Relaxed surfaces of Y2Ge2O7 (Fd-3m)

Miller indices refer to the conventional cell with roughly a = 9.9 Å. A slab's termination, or an adsorbate's site, needn't be the most stable one. Unless it was free, the lattice is the bulk crystal's, which may come from another functional.

A (211) slab (24 Ge, 84 O and 24 Y atoms), relaxed in r2SCAN:
132
Lattice="7.0111 0 0 0 17.1736 0 0 0 27.4435" pbc="T T F"
O 3.472 7.691 6.92
O 5.729 4.102 7.273
Y 3.807 3.186 7.62
O 1.15 8.791 7.599
O 4.642 0.97 7.725
Ge 2.106 7.123 7.873
O 2.851 5.293 8.04
O 0.393 6.427 8.018
Y 5.029 8.086 8.294
O 5.254 15.111 8.298
O 2.045 2.14 8.444
O 5.894 10.131 8.372
Ge 6.43 5.015 8.548
O 1.826 15.065 8.528
Ge 0.612 10.048 8.658
Ge 5.194 16.832 8.694
Y 1.894 0.054 8.792
O 5.186 6.087 9.238
O 0.62 11.795 9.24
O 2.96 7.426 9.501
Y 0.076 14.321 9.524
O 3.281 11.879 9.583
Y 3.472 14.144 9.602
O 6.749 16.914 9.576
O 4.041 3.708 9.782
O 6.68 3.75 9.82
Ge 3.466 5.598 9.799
O 3.828 16.704 9.86
O 1.471 9.613 10.212
Y 5.212 11.263 10.436
Y 1.709 2.908 10.482
O 1.897 5.075 10.489
O 5.205 9.022 10.561
O 5.363 13.459 10.569
Ge 1.822 11.474 10.737
Ge 5.325 2.959 10.852
O 1.768 0.427 11.025
O 1.704 13.317 11.017
O 3.937 1.845 11.434
O 6.682 1.853 11.415
O 3.88 6.169 11.574
Y 3.387 8.513 11.572
Ge 0.03 0.011 11.72
O 6.689 6.35 11.721
O 0.349 15.335 11.681
Ge 3.54 17.146 11.699
O 3.169 15.27 11.831
Y 6.841 8.583 11.931
O 3.122 10.857 11.921
O 0.294 11.05 11.865
O 5.294 16.696 12.185
O 5.311 3.9 12.371
Y 1.64 5.712 12.592
Y 5.284 14.216 12.622
Ge 1.71 14.293 12.617
O 1.73 3.508 12.674
Ge 5.295 5.821 12.764
O 1.721 7.909 12.785
O 5.202 11.847 13.107
O 5.126 7.636 13.252
O 3.165 0.467 13.43
O 0.289 13.328 13.399
O 3.116 13.275 13.441
O 0.376 0.456 13.474
Y 3.534 2.875 13.647
Ge 6.983 11.496 13.684
Y 0.029 2.849 13.797
Ge 3.478 11.402 13.76
O 3.881 5.269 13.97
O 6.67 5.258 14.014
O 3.795 9.57 14.045
O 6.622 9.623 14.002
O 1.62 15.262 14.192
O 1.697 11.051 14.336
O 5.227 14.989 14.658
Ge 1.79 17.077 14.679
O 5.235 2.217 14.77
Ge 5.215 8.605 14.827
Y 1.778 8.682 14.821
Y 5.145 0.013 14.851
O 1.806 1.824 15.073
O 1.788 6.202 15.259
O 6.628 12.041 15.522
Y 3.336 14.315 15.513
O 6.674 7.628 15.612
O 3.8 11.848 15.578
Ge 3.535 5.713 15.724
Ge 0.034 5.752 15.745
O 3.184 16.548 15.722
O 3.854 7.563 15.763
Y 6.893 14.385 15.871
O 0.374 16.729 15.87
O 0.432 3.879 16.01
O 3.176 3.872 16.028
O 5.273 5.297 16.419
O 5.209 9.581 16.426
Ge 1.819 2.766 16.591
Ge 5.328 11.425 16.707
O 1.858 9.439 16.874
O 1.699 13.876 16.883
O 5.403 0.649 16.955
Y 5.214 2.817 16.961
Y 1.706 11.635 17.008
O 4.976 13.285 17.232
Ge 6.971 0.126 17.645
O 3.174 1.975 17.624
O 0.323 6.194 17.584
O 0.536 2.016 17.661
Y 6.978 8.754 17.841
O 3.243 5.984 17.868
Y 3.581 8.577 17.919
O 6.787 11.019 17.86
O 6.466 15.473 17.942
O 4.125 11.103 18.204
O 1.68 16.811 18.205
Y 5.4 5.671 18.651
Ge 1.688 6.066 18.75
Ge 4.118 12.85 18.785
Ge 2.925 0.71 18.896
O 5.332 7.833 18.916
O 5.551 3.585 19
O 1.748 7.787 19.146
O 2.388 12.767 19.071
Y 1.524 14.812 19.149
O 6.357 0.432 19.404
O 3.899 16.471 19.426
Ge 5.612 15.775 19.571
O 1.136 4.755 19.719
Y 0.301 2.539 19.824
O 4.655 14.107 19.845
O 2.223 1.622 20.17
O 6.978 15.207 20.523

A (331) slab (20 Ge, 70 O and 20 Y atoms), relaxed in r2SCAN with the first 44 atoms held:
110
Lattice="7.0111 0 0 3.5055 15.2803 0 0 0 26.563" pbc="T T F"
O 1.753 6.367 11.173
Ge 3.506 5.63 11.346
Ge 7.011 5.63 11.346
Y 5.258 13.27 11.346
Ge 8.764 13.27 11.346
O 5.258 4.892 11.52
O 3.165 12.142 11.962
O 7.352 12.142 11.962
O 1.753 2.479 12.089
O 5.258 2.011 12.199
O 3.846 7.16 12.437
O 6.671 7.16 12.437
Y 3.506 0.804 12.484
Y 7.011 0.804 12.484
Ge 5.258 8.444 12.484
Y 8.764 8.444 12.484
O 3.846 9.729 12.531
O 6.671 9.729 12.531
O 5.258 14.878 12.768
O 8.764 14.409 12.879
O 3.165 4.747 13.005
O 7.352 4.747 13.005
O 5.258 11.997 13.447
Ge 1.753 3.619 13.621
Y 5.258 3.619 13.621
Ge 3.506 11.259 13.621
Ge 7.011 11.259 13.621
O 8.764 10.522 13.795
O 3.165 2.491 14.237
O 7.352 2.491 14.237
O 5.258 8.109 14.364
O 1.753 7.64 14.474
O 3.165 12.789 14.711
O 7.352 12.789 14.711
O 3.846 0.078 14.806
O 6.671 0.078 14.806
Y 3.506 6.434 14.758
Y 7.011 6.434 14.758
Y 5.258 14.074 14.758
Ge 8.764 14.074 14.758
O 5.258 5.227 15.043
O 1.753 4.759 15.153
O 3.846 10.377 15.28
O 6.671 10.377 15.28
O 1.753 6.004 7.495
O 3.218 11.554 7.774
O 7.299 11.554 7.774
Y 5.258 12.725 7.825
O 7.371 14.014 7.904
O 10.157 14.014 7.904
O 5.258 3.786 8.075
Ge 8.764 12.593 8.05
Y 3.359 4.723 8.159
Y 7.158 4.723 8.159
O 1.753 3.231 8.36
O 3.817 8.676 8.504
O 6.7 8.676 8.504
Y 8.764 7.67 8.909
O 5.258 0.776 9.018
O 5.258 14.695 9.087
Ge 5.258 7.811 9.215
Ge 7.108 15.245 9.187
Ge 10.42 15.245 9.187
O 3.916 6.422 9.604
O 6.6 6.422 9.604
O 5.258 11.8 9.738
O 8.764 12.21 9.831
Y 3.506 10.47 10.005
Y 7.01 10.47 10.005
O 3.165 1.536 10.074
O 7.352 1.536 10.074
Y 5.258 2.814 10.118
Ge 1.753 2.797 10.204
O 3.173 4.064 10.306
O 7.344 4.064 10.306
O 8.764 9.28 10.409
O 5.258 8.87 10.652
O 7.327 14.386 10.755
O 10.201 14.386 10.755
O 5.258 2.332 15.664
Ge 3.523 1.583 15.929
Ge 6.994 1.583 15.929
Y 8.764 9.418 15.939
Ge 5.258 9.474 16.01
O 1.753 0.893 16.09
O 8.764 13.681 16.549
O 3.803 8.336 16.622
O 6.714 8.336 16.622
O 5.258 13.438 16.802
O 3.202 3.151 16.891
O 7.314 3.151 16.891
Ge 1.753 4.215 17.043
Y 5.258 4.166 17.03
O 3.635 5.758 16.964
O 6.881 5.758 16.964
Y 3.501 12.122 17.188
Y 7.016 12.122 17.188
O 5.258 10.658 17.432
O 8.764 10.912 17.41
O 3.897 0.709 17.521
O 6.62 0.709 17.521
Ge 3.567 7.176 17.948
Ge 6.949 7.176 17.948
Ge 8.764 14.739 18.004
Y 5.258 15.057 18.138
O 8.764 7.738 18.15
O 1.753 4.904 18.598
O 3.221 13.831 18.718
O 7.295 13.831 18.718
O 5.258 7.136 18.788
